Relaxed structures from a DFT study of SiH3SiH2 adsorbed on Si-terminated TaSi2(10-12) precovered with 6.5 I per nm²

They can include metastable forms and reference structures, such as a clean host or a free molecule. Learned potentials proposed many of the starting structures, and made any amorphous part.

A slab (I10Si60Ta27), relaxed in rev-vdW-DF2 with the first 45 atoms held:
97
Lattice="14.3049 0 0 -4.6427 10.6756 0 0 0 25" pbc="T T F"
Si 10.787 1.638 6
Si 6.519 2.264 6.038
Si -0.298 5.197 6
Si 9.74 5.822 6.038
Si 2.923 8.755 6
Si -1.344 9.381 6.038
Si 13.721 0.529 6.488
Si 2.636 4.087 6.488
Si 5.857 7.646 6.488
Ta 8.317 0.564 6.88
Si 4.068 1.101 6.86
Ta 11.538 4.123 6.88
Si 7.289 4.66 6.86
Ta 0.454 7.681 6.88
Si 10.509 8.218 6.86
Ta 0.257 3.004 7.31
Ta 3.478 6.563 7.31
Ta 6.698 10.121 7.31
Ta 1.67 0.107 7.74
Ta 4.891 3.665 7.74
Ta 8.112 7.224 7.74
Si 9.069 3.049 7.759
Si -2.015 6.607 7.759
Si 1.205 10.166 7.759
Si 12.182 1.921 8.132
Si 1.098 5.48 8.132
Si 4.319 9.038 8.132
Si 6.761 2.045 8.581
Si 2.493 2.671 8.62
Si 9.981 5.604 8.581
Si 5.714 6.229 8.62
Si -1.103 9.162 8.581
Si 8.935 9.788 8.62
Si 9.695 0.936 9.069
Si -1.389 4.494 9.069
Si 1.831 8.053 9.069
Si 0.042 1.508 9.442
Si 3.263 5.067 9.442
Si 6.483 8.625 9.442
Ta 4.291 0.971 9.461
Ta 7.512 4.53 9.461
Ta 10.733 8.088 9.461
Ta 10.536 3.411 9.891
Ta -0.548 6.97 9.891
Ta 2.672 10.528 9.891
Ta 11.955 0.528 10.276
Si 5.057 3.467 10.299
Ta 0.858 4.087 10.275
Si 8.263 6.998 10.322
Ta 4.095 7.644 10.298
Si -2.811 10.556 10.318
Si 8.195 2.318 10.683
Si 11.396 5.877 10.691
Si 0.319 9.423 10.685
Si 12.765 3.093 11.142
Si 1.707 6.614 11.145
Si 4.92 10.198 11.139
Si 2.573 2.399 11.17
Si 9.086 9.547 11.224
Si 5.892 6.039 11.293
Si 5.741 1.285 11.682
Si 8.899 4.903 11.72
Si -2.197 8.438 11.759
Ta 0.22 1.412 11.98
Ta 6.704 8.533 11.998
Ta 3.487 4.958 12.085
Si 10.394 1.886 12.204
Si -0.661 5.428 12.19
Si 2.541 9.002 12.166
Ta 3.315 0.199 12.44
Ta 6.529 3.781 12.371
Ta 9.734 7.349 12.406
Ta 7.956 0.838 12.811
Ta 11.151 4.391 12.814
Ta 0.087 7.943 12.812
Si 12.22 0.401 12.895
Si 4.147 2.588 12.924
Si 1.126 3.922 12.927
Si 4.372 7.6 12.947
Si -3.702 9.915 13.092
Si 7.402 6.298 13.292
Si 8.78 3.178 13.526
Si -2.252 6.675 13.507
Si 0.973 10.25 13.52
Si -1.128 2.963 13.732
Si 5.365 10.16 13.749
Si 2.181 6.679 13.77
I 4.896 4.184 14.737
I 9.607 8.69 15.065
I 2.823 0.868 15.231
I 6.864 0.515 15.531
I 10.1 4.031 15.527
I -0.96 7.554 15.524
I 7.031 6.483 15.891
I -0.634 2.62 16.2
I 5.909 10.215 16.235
I 2.635 6.591 16.3
